Relaxed surfaces of AgCu3Ti4O12 (Im-3)

Miller indices refer to the conventional cell with roughly a = 7.4 Å. A slab's termination, or an adsorbate's site, needn't be the most stable one. Unless it was free, the lattice is the bulk crystal's, which may come from another functional.

A (100) slab (6 Ag, 18 Cu, 72 O and 24 Ti atoms), relaxed in r2SCAN with the first 40 atoms held:
120
Lattice="10.4643 0 0 0.201 10.4635 0 0 0 24.3648" pbc="T T F"
O 9.564 0.917 11.018
O 6.892 1.629 11.022
O 8.905 3.602 11.022
O 6.233 4.315 11.018
O 4.433 6.149 11.018
O 1.761 6.861 11.022
O 3.773 8.834 11.022
O 1.101 9.546 11.018
Ti 2.616 0 11.513
Ti 7.848 0 11.513
Ti 0.05 2.616 11.513
Ti 5.282 2.616 11.513
Ti 2.717 5.232 11.513
Ti 7.949 5.232 11.513
Ti 0.151 7.848 11.513
Ti 5.383 7.848 11.513
O 4.332 0.917 12.009
O 1.66 1.629 12.004
O 3.672 3.602 12.004
O 1.001 4.315 12.009
O 9.665 6.149 12.009
O 6.993 6.861 12.004
O 9.005 8.834 12.004
O 6.333 9.546 12.009
Ag 0 0 13.347
Cu 5.232 0 13.347
O 7.934 0.675 13.347
O 9.837 2.543 13.347
Cu 2.666 2.616 13.347
Cu 7.898 2.616 13.347
O 5.96 2.689 13.347
O 7.863 4.556 13.347
Cu 0.1 5.232 13.347
Ag 5.333 5.232 13.347
O 2.802 5.907 13.347
Cu 2.767 7.848 13.347
O 4.706 7.775 13.347
Cu 7.999 7.848 13.347
O 0.828 7.92 13.347
O 2.731 9.788 13.347
O 3.935 3.86 7.236
O 9.267 9.092 7.236
O 1.394 1.367 7.253
O 6.726 6.599 7.253
O 4.151 1.09 7.429
O 1.17 4.13 7.429
O 9.484 6.322 7.428
O 6.502 9.361 7.429
Ti 2.624 0.149 7.926
Ti 0.197 2.625 7.926
Ti 5.127 2.604 7.918
Ti 2.705 5.075 7.918
Ti 7.957 5.38 7.926
Ti 10.46 7.835 7.918
Ti 5.53 7.856 7.926
Ti 8.037 10.306 7.918
O 6.868 1.605 8.029
O 8.92 3.617 8.041
O 1.737 6.837 8.03
O 3.788 8.849 8.041
O 9.464 1.014 8.447
O 6.327 4.212 8.447
O 4.333 6.245 8.447
O 1.196 9.444 8.447
Cu 7.891 2.607 9.435
Cu 2.759 7.839 9.436
Ag 5.236 0.004 9.589
Ag 0.105 5.236 9.589
O 2.69 0.702 9.689
Cu 2.665 2.615 9.727
O 4.574 2.553 9.672
O 0.752 2.677 9.689
O 2.641 4.523 9.672
Cu 5.331 5.229 9.652
O 8.023 5.933 9.689
Cu 7.998 7.846 9.727
O 9.906 7.785 9.672
O 6.084 7.909 9.689
O 7.974 9.755 9.672
Cu 10.663 10.461 9.652
O 1.039 4.269 14.647
O 9.621 6.185 14.649
O 6.371 9.501 14.648
O 4.288 0.954 14.65
O 1.639 1.607 14.652
O 3.714 3.64 14.665
O 6.972 6.839 14.652
O 9.046 8.871 14.665
Ti 2.738 0.076 15.126
Ti 0.134 2.734 15.12
Ti 8.07 5.307 15.127
Ti 5.467 7.967 15.121
Ti 5.185 2.623 15.363
Ti 2.731 5.131 15.353
Ti 10.518 7.854 15.363
Ti 8.064 10.362 15.354
O 9.338 1.117 15.816
O 6.441 4.072 15.845
O 4.206 6.349 15.816
O 1.308 9.304 15.846
O 6.62 1.359 15.876
O 9.187 3.879 15.876
O 1.488 6.592 15.876
O 4.055 9.111 15.876
Cu 7.903 2.614 16.15
Cu 2.771 7.846 16.151
Cu 0.555 0.55 16.72
Cu 5.886 5.781 16.721
O 2.46 0.683 17.024
O 4.373 2.411 16.982
O 0.727 2.456 17.027
O 2.497 4.33 16.98
O 7.792 5.914 17.024
O 9.706 7.64 16.982
O 6.06 7.689 17.027
O 7.832 9.561 16.981
Cu 2.561 2.516 17.068
Cu 7.894 7.747 17.068
Ag 0.103 5.202 17.291
Ag 5.435 10.434 17.291

A (100) slab (6 Ag, 18 Cu, 72 O and 24 Ti atoms), relaxed in r2SCAN with the first 64 atoms held:
120
Lattice="10.4643 0 0 0.201 10.4635 0 0 0 24.3648" pbc="T T F"
O 1.394 1.367 6.003
O 3.935 3.86 5.986
O 6.726 6.599 6.003
O 9.267 9.092 5.986
O 4.151 1.09 6.179
O 1.17 4.13 6.179
O 9.484 6.322 6.178
O 6.502 9.361 6.179
Ti 2.624 0.149 6.676
Ti 0.197 2.625 6.676
Ti 5.127 2.604 6.668
Ti 2.705 5.075 6.668
Ti 7.957 5.38 6.676
Ti 10.46 7.835 6.668
Ti 5.53 7.856 6.676
Ti 8.037 10.306 6.668
O 6.868 1.605 6.779
O 8.92 3.617 6.791
O 1.737 6.837 6.78
O 3.788 8.849 6.791
O 9.464 1.014 7.197
O 6.327 4.212 7.197
O 4.333 6.245 7.197
O 1.196 9.444 7.197
Cu 7.891 2.607 8.185
Cu 2.759 7.839 8.186
Ag 5.236 0.004 8.339
Ag 0.105 5.236 8.339
O 2.69 0.702 8.439
O 4.574 2.553 8.422
O 0.752 2.677 8.439
O 2.641 4.523 8.422
Cu 5.331 5.229 8.402
O 8.023 5.933 8.439
O 9.906 7.785 8.422
O 6.084 7.909 8.439
O 7.974 9.755 8.422
Cu 10.663 10.461 8.402
Cu 2.665 2.615 8.477
Cu 7.998 7.846 8.477
O 9.564 0.917 9.768
O 6.892 1.629 9.772
O 8.905 3.602 9.772
O 6.233 4.315 9.768
O 4.433 6.149 9.768
O 1.761 6.861 9.772
O 3.773 8.834 9.772
O 1.101 9.546 9.768
Ti 2.616 0 10.263
Ti 7.848 0 10.263
Ti 0.05 2.616 10.263
Ti 5.282 2.616 10.263
Ti 2.717 5.232 10.263
Ti 7.949 5.232 10.263
Ti 0.151 7.848 10.263
Ti 5.383 7.848 10.263
O 4.332 0.917 10.759
O 1.66 1.629 10.754
O 3.672 3.602 10.754
O 1.001 4.315 10.759
O 9.665 6.149 10.759
O 6.993 6.861 10.754
O 9.005 8.834 10.754
O 6.333 9.546 10.759
Cu 7.844 2.564 12.036
Cu 2.713 7.796 12.036
Cu 5.278 0.044 12.073
O 7.906 0.643 12.074
O 9.807 2.531 12.109
Cu 2.687 2.632 12.071
O 5.925 2.66 12.075
O 7.847 4.526 12.112
Ag 5.294 5.188 12.104
Cu 0.145 5.276 12.072
O 2.774 5.875 12.074
O 4.675 7.763 12.11
O 0.794 7.892 12.074
Cu 8.02 7.864 12.071
O 2.715 9.758 12.112
Ag 10.626 10.42 12.103
O 4.294 0.951 13.383
O 1.653 1.621 13.388
O 3.716 3.641 13.416
O 1.036 4.275 13.379
O 9.627 6.182 13.382
O 6.986 6.852 13.387
O 9.049 8.872 13.416
O 6.369 9.506 13.381
Ti 2.735 0.069 13.848
Ti 0.128 2.731 13.841
Ti 8.067 5.301 13.848
Ti 5.461 7.963 13.842
Ti 5.172 2.609 14.126
Ti 2.717 5.117 14.117
Ti 10.505 7.841 14.126
Ti 8.05 10.348 14.117
O 9.328 1.108 14.554
O 6.618 1.356 14.622
O 9.186 3.878 14.614
O 6.431 4.061 14.583
O 4.196 6.339 14.553
O 1.486 6.588 14.621
O 4.054 9.11 14.614
O 1.299 9.294 14.583
Cu 7.903 2.612 14.879
Cu 2.771 7.844 14.88
Cu 0.545 0.541 15.45
Cu 5.878 5.772 15.45
O 4.358 2.391 15.734
O 2.48 4.314 15.732
O 9.691 7.622 15.734
O 7.814 9.546 15.733
O 2.442 0.667 15.766
O 0.711 2.44 15.767
Cu 2.542 2.496 15.814
O 7.775 5.899 15.765
O 6.044 7.671 15.767
Cu 7.875 7.728 15.814
Ag 10.545 5.184 16.035
Ag 5.413 10.417 16.036

A (100) slab with O added as an adsorbate (6 Ag, 18 Cu, 73 O and 24 Ti atoms), relaxed in r2SCAN with the first 56 atoms held:
121
Lattice="10.4643 0 0 0.201 10.4635 0 0 0 24.3648" pbc="T T F"
Ag 0.103 5.202 5.824
Ag 5.435 10.434 5.824
Cu 2.561 2.516 6.047
Cu 7.894 7.747 6.047
O 2.46 0.683 6.09
O 4.373 2.411 6.133
O 0.727 2.456 6.088
O 2.497 4.33 6.134
O 7.792 5.914 6.091
O 9.706 7.64 6.133
O 6.06 7.689 6.088
O 7.832 9.561 6.134
Cu 0.555 0.55 6.395
Cu 5.886 5.781 6.394
Cu 7.903 2.614 6.965
Cu 2.771 7.846 6.963
O 6.62 1.359 7.239
O 9.187 3.879 7.239
O 1.488 6.592 7.239
O 4.055 9.111 7.239
O 9.338 1.117 7.299
O 6.441 4.072 7.27
O 4.206 6.349 7.299
O 1.308 9.304 7.269
Ti 5.185 2.623 7.752
Ti 2.731 5.131 7.762
Ti 10.518 7.854 7.752
Ti 8.064 10.362 7.761
Ti 2.738 0.076 7.989
Ti 0.134 2.734 7.994
Ti 8.07 5.307 7.988
Ti 5.467 7.967 7.994
O 3.714 3.64 8.45
O 9.046 8.871 8.45
O 4.288 0.954 8.465
O 1.639 1.607 8.462
O 1.039 4.269 8.468
O 9.621 6.185 8.466
O 6.972 6.839 8.462
O 6.371 9.501 8.467
Ag 0 0 9.768
Cu 5.232 0 9.768
O 7.934 0.675 9.768
O 9.837 2.543 9.768
Cu 2.666 2.616 9.768
Cu 7.898 2.616 9.768
O 5.96 2.689 9.768
O 7.863 4.556 9.768
Cu 0.1 5.232 9.768
Ag 5.333 5.232 9.768
O 2.802 5.907 9.768
Cu 2.767 7.848 9.768
O 4.706 7.775 9.768
Cu 7.999 7.848 9.768
O 0.828 7.92 9.768
O 2.731 9.788 9.768
O 1.652 1.637 11.121
O 3.658 3.593 11.121
O 6.986 6.876 11.125
O 9 8.823 11.113
O 4.295 0.925 11.165
O 1.007 4.29 11.179
O 9.635 6.156 11.179
O 6.345 9.522 11.169
Ti 7.835 0.058 11.515
Ti 5.316 2.639 11.501
Ti 2.683 5.298 11.524
Ti 0.181 7.854 11.515
Ti 0.094 2.602 11.57
Ti 5.423 7.84 11.568
Ti 2.901 10.386 11.609
Ti 8.028 5.186 11.676
O 9.571 0.921 12.042
O 6.219 4.325 12.033
O 4.435 6.153 12.018
O 1.091 9.559 12.024
O 6.888 1.624 12.189
O 1.768 6.866 12.245
O 8.896 3.598 12.287
O 3.746 8.824 12.257
Cu 2.706 2.624 13.327
O 2.724 0.705 13.424
O 0.795 2.624 13.442
O 4.607 2.578 13.43
O 2.648 4.53 13.426
Cu 5.314 5.249 13.379
O 7.983 5.937 13.449
Cu 8.009 7.849 13.35
O 9.916 7.8 13.423
O 6.084 7.921 13.435
O 8.009 9.767 13.428
Cu 0.213 10.457 13.391
Ag 5.291 0.048 13.502
Ag 10.556 5.251 13.589
Cu 7.859 2.588 13.691
Cu 2.743 7.826 13.768
O 9.485 1.059 14.62
O 6.321 4.251 14.599
O 4.29 6.29 14.573
O 1.244 9.427 14.576
O 6.881 1.627 15.077
O 8.941 3.593 15.097
O 1.719 6.831 15.13
Ti 2.718 0.135 15.17
Ti 0.343 2.498 15.206
Ti 5.149 2.647 15.158
Ti 2.696 5.059 15.164
Ti 5.51 7.934 15.176
Ti 10.442 7.856 15.166
O 3.771 8.84 15.168
Ti 8.061 10.324 15.153
Ti 7.829 5.498 15.345
O 4.177 1.108 15.675
O 1.176 4.088 15.68
O 9.421 6.414 15.684
O 6.511 9.389 15.666
O 1.436 1.278 15.935
O 3.965 3.903 15.86
O 9.315 9.17 15.863
O 6.589 6.641 15.983
O 8.324 3.903 16.332

A (100) slab with O added as an adsorbate (6 Ag, 18 Cu, 73 O and 24 Ti atoms, net moment 1.3 μB), relaxed in r2SCAN with the first 64 atoms held:
121
Lattice="10.4643 0 0 0.201 10.4635 0 0 0 24.3648" pbc="T T F"
O 1.394 1.367 6.003
O 3.935 3.86 5.986
O 6.726 6.599 6.003
O 9.267 9.092 5.986
O 4.151 1.09 6.179
O 1.17 4.13 6.179
O 9.484 6.322 6.178
O 6.502 9.361 6.179
Ti 2.624 0.149 6.676
Ti 0.197 2.625 6.676
Ti 5.127 2.604 6.668
Ti 2.705 5.075 6.668
Ti 7.957 5.38 6.676
Ti 10.46 7.835 6.668
Ti 5.53 7.856 6.676
Ti 8.037 10.306 6.668
O 6.868 1.605 6.779
O 8.92 3.617 6.791
O 1.737 6.837 6.78
O 3.788 8.849 6.791
O 9.464 1.014 7.197
O 6.327 4.212 7.197
O 4.333 6.245 7.197
O 1.196 9.444 7.197
Cu 7.891 2.607 8.185
Cu 2.759 7.839 8.186
Ag 5.236 0.004 8.339
Ag 0.105 5.236 8.339
O 2.69 0.702 8.439
O 4.574 2.553 8.422
O 0.752 2.677 8.439
O 2.641 4.523 8.422
Cu 5.331 5.229 8.402
O 8.023 5.933 8.439
O 9.906 7.785 8.422
O 6.084 7.909 8.439
O 7.974 9.755 8.422
Cu 10.663 10.461 8.402
Cu 2.665 2.615 8.477
Cu 7.998 7.846 8.477
O 9.564 0.917 9.768
O 6.892 1.629 9.772
O 8.905 3.602 9.772
O 6.233 4.315 9.768
O 4.433 6.149 9.768
O 1.761 6.861 9.772
O 3.773 8.834 9.772
O 1.101 9.546 9.768
Ti 2.616 0 10.263
Ti 7.848 0 10.263
Ti 0.05 2.616 10.263
Ti 5.282 2.616 10.263
Ti 2.717 5.232 10.263
Ti 7.949 5.232 10.263
Ti 0.151 7.848 10.263
Ti 5.383 7.848 10.263
O 4.332 0.917 10.759
O 1.66 1.629 10.754
O 3.672 3.602 10.754
O 1.001 4.315 10.759
O 9.665 6.149 10.759
O 6.993 6.861 10.754
O 9.005 8.834 10.754
O 6.333 9.546 10.759
Cu 2.653 2.595 11.992
Cu 7.859 2.588 12.032
Cu 2.711 7.801 12.038
Cu 5.345 0.112 12.096
O 7.935 0.665 12.071
O 9.827 2.566 12.12
O 5.941 2.688 12.074
O 7.838 4.551 12.121
Ag 5.331 5.21 12.065
Cu 0.159 5.295 12.097
O 2.844 5.872 12.09
O 4.672 7.802 12.123
Cu 8.018 7.848 12.069
O 0.793 7.863 12.083
O 2.714 9.778 12.113
Ag 10.624 10.407 12.136
O 1.699 1.669 13.289
O 3.549 3.452 13.266
O 4.359 1.028 13.442
O 1.118 4.331 13.422
O 9.593 6.132 13.447
O 6.946 6.86 13.403
O 9.053 8.836 13.421
O 6.408 9.537 13.453
Ti 2.849 0.158 13.802
Ti 0.215 2.838 13.818
Ti 5.468 8.037 13.81
Ti 7.991 5.288 13.924
Ti 2.925 5.102 14.146
Ti 5.211 2.779 14.181
Ti 10.456 7.751 14.154
Ti 8.086 10.297 14.167
O 4.851 4.689 14.482
O 9.371 1.084 14.582
O 6.895 3.732 14.587
O 1.534 6.628 14.643
O 4.025 9.196 14.635
O 1.252 9.264 14.613
O 6.719 1.348 14.676
O 9.279 3.855 14.682
O 3.968 6.764 14.73
Cu 8.107 2.477 14.813
Cu 2.665 8.012 14.847
Cu 0.601 0.547 15.416
Cu 5.575 6.055 15.547
O 2.481 0.693 15.71
O 0.787 2.443 15.713
O 4.439 2.349 15.786
Cu 2.611 2.513 15.803
O 2.498 4.343 15.764
O 7.518 5.9 15.756
O 9.654 7.479 15.762
Cu 7.847 7.713 15.848
O 6.038 7.866 15.816
O 7.945 9.531 15.793
Ag 5.251 0.031 16.035
Ag 0.246 5.152 16.043

A (100) slab (6 Ag, 18 Cu, 72 O and 24 Ti atoms, net moment 0.1 μB), relaxed in r2SCAN with the first 56 atoms held:
120
Lattice="10.4643 0 0 0.201 10.4635 0 0 0 24.3648" pbc="T T F"
Ag 0.103 5.202 5.824
Ag 5.435 10.434 5.824
Cu 2.561 2.516 6.047
Cu 7.894 7.747 6.047
O 2.46 0.683 6.09
O 4.373 2.411 6.133
O 0.727 2.456 6.088
O 2.497 4.33 6.134
O 7.792 5.914 6.091
O 9.706 7.64 6.133
O 6.06 7.689 6.088
O 7.832 9.561 6.134
Cu 0.555 0.55 6.395
Cu 5.886 5.781 6.394
Cu 7.903 2.614 6.965
Cu 2.771 7.846 6.963
O 6.62 1.359 7.239
O 9.187 3.879 7.239
O 1.488 6.592 7.239
O 4.055 9.111 7.239
O 9.338 1.117 7.299
O 6.441 4.072 7.27
O 4.206 6.349 7.299
O 1.308 9.304 7.269
Ti 5.185 2.623 7.752
Ti 2.731 5.131 7.762
Ti 10.518 7.854 7.752
Ti 8.064 10.362 7.761
Ti 2.738 0.076 7.989
Ti 0.134 2.734 7.994
Ti 8.07 5.307 7.988
Ti 5.467 7.967 7.994
O 3.714 3.64 8.45
O 9.046 8.871 8.45
O 4.288 0.954 8.465
O 1.639 1.607 8.462
O 1.039 4.269 8.468
O 9.621 6.185 8.466
O 6.972 6.839 8.462
O 6.371 9.501 8.467
Ag 0 0 9.768
Cu 5.232 0 9.768
O 7.934 0.675 9.768
O 9.837 2.543 9.768
Cu 2.666 2.616 9.768
Cu 7.898 2.616 9.768
O 5.96 2.689 9.768
O 7.863 4.556 9.768
Cu 0.1 5.232 9.768
Ag 5.333 5.232 9.768
O 2.802 5.907 9.768
Cu 2.767 7.848 9.768
O 4.706 7.775 9.768
Cu 7.999 7.848 9.768
O 0.828 7.92 9.768
O 2.731 9.788 9.768
O 1.65 1.645 11.122
O 3.656 3.606 11.12
O 6.983 6.877 11.123
O 8.99 8.835 11.121
O 4.296 0.933 11.17
O 1.006 4.296 11.173
O 9.632 6.162 11.167
O 6.342 9.525 11.176
Ti 7.848 0.028 11.51
Ti 5.358 2.602 11.528
Ti 2.722 5.261 11.51
Ti 0.228 7.838 11.528
Ti 0.088 2.61 11.573
Ti 8.027 5.162 11.614
Ti 5.424 7.843 11.572
Ti 2.897 10.398 11.612
O 9.568 0.921 12.035
O 6.219 4.33 12.022
O 4.437 6.151 12.038
O 1.087 9.562 12.026
O 6.893 1.647 12.244
O 1.765 6.883 12.239
O 8.88 3.604 12.255
O 3.75 8.838 12.253
Cu 2.671 2.629 13.342
Cu 8.005 7.859 13.343
O 2.672 0.713 13.426
O 4.576 2.566 13.428
O 0.752 2.676 13.433
O 2.647 4.537 13.432
Cu 5.328 5.224 13.389
O 8.01 5.945 13.426
O 9.911 7.797 13.427
O 6.085 7.904 13.434
O 7.98 9.766 13.433
Cu 10.657 10.461 13.389
Ag 5.257 0.019 13.54
Ag 0.127 5.253 13.536
Cu 7.891 2.61 13.789
Cu 2.76 7.842 13.778
O 9.434 1.049 14.59
O 6.365 4.178 14.579
O 4.309 6.274 14.594
O 1.227 9.415 14.583
O 6.866 1.605 15.141
O 8.921 3.623 15.145
O 1.734 6.838 15.133
O 3.79 8.854 15.138
Ti 2.626 0.163 15.18
Ti 0.212 2.633 15.187
Ti 5.114 2.609 15.163
Ti 2.71 5.069 15.166
Ti 7.962 5.399 15.184
Ti 10.451 7.844 15.161
Ti 5.541 7.861 15.186
Ti 8.04 10.297 15.169
O 4.128 1.11 15.688
O 1.192 4.112 15.698
O 9.464 6.346 15.69
O 6.521 9.341 15.698
O 1.34 1.319 15.865
O 3.986 3.907 15.863
O 6.676 6.548 15.869
O 9.316 9.142 15.863

A (100) slab with O2H added as an adsorbate (6 Ag, 18 Cu, 1 H, 74 O and 24 Ti atoms, net moment 1.4 μB), relaxed in r2SCAN with the first 64 atoms held:
123
Lattice="10.4643 0 0 0.201 10.4635 0 0 0 24.3648" pbc="T T F"
O 1.394 1.367 6.003
O 3.935 3.86 5.986
O 6.726 6.599 6.003
O 9.267 9.092 5.986
O 4.151 1.09 6.179
O 1.17 4.13 6.179
O 9.484 6.322 6.178
O 6.502 9.361 6.179
Ti 2.624 0.149 6.676
Ti 0.197 2.625 6.676
Ti 5.127 2.604 6.668
Ti 2.705 5.075 6.668
Ti 7.957 5.38 6.676
Ti 10.46 7.835 6.668
Ti 5.53 7.856 6.676
Ti 8.037 10.306 6.668
O 6.868 1.605 6.779
O 8.92 3.617 6.791
O 1.737 6.837 6.78
O 3.788 8.849 6.791
O 9.464 1.014 7.197
O 6.327 4.212 7.197
O 4.333 6.245 7.197
O 1.196 9.444 7.197
Cu 7.891 2.607 8.185
Cu 2.759 7.839 8.186
Ag 5.236 0.004 8.339
Ag 0.105 5.236 8.339
O 2.69 0.702 8.439
O 4.574 2.553 8.422
O 0.752 2.677 8.439
O 2.641 4.523 8.422
Cu 5.331 5.229 8.402
O 8.023 5.933 8.439
O 9.906 7.785 8.422
O 6.084 7.909 8.439
O 7.974 9.755 8.422
Cu 10.663 10.461 8.402
Cu 2.665 2.615 8.477
Cu 7.998 7.846 8.477
O 9.564 0.917 9.768
O 6.892 1.629 9.772
O 8.905 3.602 9.772
O 6.233 4.315 9.768
O 4.433 6.149 9.768
O 1.761 6.861 9.772
O 3.773 8.834 9.772
O 1.101 9.546 9.768
Ti 2.616 0 10.263
Ti 7.848 0 10.263
Ti 0.05 2.616 10.263
Ti 5.282 2.616 10.263
Ti 2.717 5.232 10.263
Ti 7.949 5.232 10.263
Ti 0.151 7.848 10.263
Ti 5.383 7.848 10.263
O 4.332 0.917 10.759
O 1.66 1.629 10.754
O 3.672 3.602 10.754
O 1.001 4.315 10.759
O 9.665 6.149 10.759
O 6.993 6.861 10.754
O 9.005 8.834 10.754
O 6.333 9.546 10.759
Cu 7.834 2.545 12.039
Cu 5.285 0.039 12.14
Ag 10.364 0.004 12.103
O 7.896 0.629 12.092
O 9.798 2.546 12.097
Cu 2.688 2.625 12.073
O 5.912 2.642 12.117
O 7.853 4.523 12.103
Ag 5.329 5.156 12.088
Cu 0.164 5.292 12.067
O 2.793 5.882 12.088
Cu 2.704 7.805 12.066
O 4.664 7.769 12.124
O 0.788 7.905 12.099
Cu 7.997 7.876 12.091
O 2.698 9.761 12.125
O 1.634 1.633 13.384
O 3.707 3.643 13.42
O 1.061 4.343 13.402
O 9.685 6.197 13.395
O 9.038 8.847 13.433
O 4.245 0.925 13.51
O 6.981 6.843 13.455
O 6.342 9.44 13.546
Ti 0.171 2.795 13.776
Ti 8.131 5.335 13.795
Ti 5.331 7.892 13.826
Ti 2.868 10.456 13.868
Ti 5.112 2.591 14.074
Ti 2.809 5.267 14.098
Ti 0.156 7.953 14.053
Ti 7.979 10.263 14.212
O 4.456 6.149 14.51
O 1.756 6.862 14.527
O 1.093 9.551 14.527
O 9.238 1.201 14.63
O 9.163 3.84 14.568
O 6.536 3.943 14.6
O 3.887 8.937 14.599
O 6.6 1.32 14.752
Cu 7.894 2.579 14.825
Cu 0.486 0.708 15.448
Cu 6.042 5.605 15.481
O 2.439 4.448 15.715
O 9.858 7.512 15.724
Cu 2.718 7.91 15.742
O 2.387 0.77 15.787
O 4.327 2.52 15.758
O 0.683 2.561 15.764
Cu 2.511 2.621 15.803
O 7.937 5.825 15.782
O 8.017 9.465 15.813
Ag 0.128 5.22 15.941
O 6.169 7.577 15.904
Cu 8.06 7.651 15.86
Ag 4.856 0.279 16.131
H 5.746 8.05 16.64
O 3.316 8.45 17.384
O 4.416 9.09 17.589

A (100) slab with O2H added as an adsorbate (6 Ag, 18 Cu, 1 H, 74 O and 24 Ti atoms, net moment 0.7 μB), relaxed in r2SCAN with the first 64 atoms held:
123
Lattice="10.4643 0 0 0.201 10.4635 0 0 0 24.3648" pbc="T T F"
O 1.394 1.367 6.003
O 3.935 3.86 5.986
O 6.726 6.599 6.003
O 9.267 9.092 5.986
O 4.151 1.09 6.179
O 1.17 4.13 6.179
O 9.484 6.322 6.178
O 6.502 9.361 6.179
Ti 2.624 0.149 6.676
Ti 0.197 2.625 6.676
Ti 5.127 2.604 6.668
Ti 2.705 5.075 6.668
Ti 7.957 5.38 6.676
Ti 10.46 7.835 6.668
Ti 5.53 7.856 6.676
Ti 8.037 10.306 6.668
O 6.868 1.605 6.779
O 8.92 3.617 6.791
O 1.737 6.837 6.78
O 3.788 8.849 6.791
O 9.464 1.014 7.197
O 6.327 4.212 7.197
O 4.333 6.245 7.197
O 1.196 9.444 7.197
Cu 7.891 2.607 8.185
Cu 2.759 7.839 8.186
Ag 5.236 0.004 8.339
Ag 0.105 5.236 8.339
O 2.69 0.702 8.439
O 4.574 2.553 8.422
O 0.752 2.677 8.439
O 2.641 4.523 8.422
Cu 5.331 5.229 8.402
O 8.023 5.933 8.439
O 9.906 7.785 8.422
O 6.084 7.909 8.439
O 7.974 9.755 8.422
Cu 10.663 10.461 8.402
Cu 2.665 2.615 8.477
Cu 7.998 7.846 8.477
O 9.564 0.917 9.768
O 6.892 1.629 9.772
O 8.905 3.602 9.772
O 6.233 4.315 9.768
O 4.433 6.149 9.768
O 1.761 6.861 9.772
O 3.773 8.834 9.772
O 1.101 9.546 9.768
Ti 2.616 0 10.263
Ti 7.848 0 10.263
Ti 0.05 2.616 10.263
Ti 5.282 2.616 10.263
Ti 2.717 5.232 10.263
Ti 7.949 5.232 10.263
Ti 0.151 7.848 10.263
Ti 5.383 7.848 10.263
O 4.332 0.917 10.759
O 1.66 1.629 10.754
O 3.672 3.602 10.754
O 1.001 4.315 10.759
O 9.665 6.149 10.759
O 6.993 6.861 10.754
O 9.005 8.834 10.754
O 6.333 9.546 10.759
Cu 7.822 2.539 12.041
Cu 5.274 0.031 12.132
O 7.891 0.63 12.083
O 9.791 2.547 12.097
Cu 2.686 2.631 12.083
O 5.9 2.637 12.124
O 7.855 4.506 12.098
Ag 5.316 5.159 12.098
Cu 0.173 5.302 12.067
O 2.784 5.867 12.103
O 4.685 7.743 12.121
Cu 2.718 7.786 12.073
O 0.795 7.894 12.1
Cu 8.005 7.88 12.084
O 2.684 9.75 12.103
Ag 10.545 10.454 12.106
O 1.62 1.64 13.393
O 1.053 4.346 13.411
O 9.698 6.2 13.405
O 7.007 6.83 13.399
O 9.039 8.86 13.439
O 4.222 0.912 13.493
O 3.7 3.627 13.453
O 6.332 9.449 13.529
Ti 0.146 2.804 13.766
Ti 8.125 5.344 13.767
Ti 2.833 10.436 13.815
Ti 5.353 7.908 13.876
Ti 5.099 2.546 14.088
Ti 2.793 5.268 14.116
Ti 10.598 7.94 14.088
Ti 7.954 10.268 14.221
O 4.454 6.116 14.507
O 3.832 8.915 14.482
O 1.072 9.578 14.524
O 9.239 1.197 14.612
O 9.158 3.853 14.58
O 6.505 3.966 14.618
O 1.773 6.878 14.601
O 6.589 1.345 14.722
Cu 7.881 2.599 14.838
Cu 0.464 0.719 15.435
Cu 6.048 5.667 15.428
O 2.42 4.425 15.727
O 9.805 7.537 15.722
O 2.309 0.752 15.823
O 4.292 2.412 15.789
O 0.653 2.54 15.781
Cu 2.48 2.606 15.821
O 7.892 5.826 15.774
O 6.124 7.539 15.818
Cu 7.981 7.652 15.836
Cu 2.772 7.954 15.785
O 7.94 9.462 15.8
Ag 0.109 5.241 15.948
Ag 4.504 0.219 16.359
H 5.146 7.693 17.144
O 3.621 8.825 17.165
O 4.342 7.733 17.738
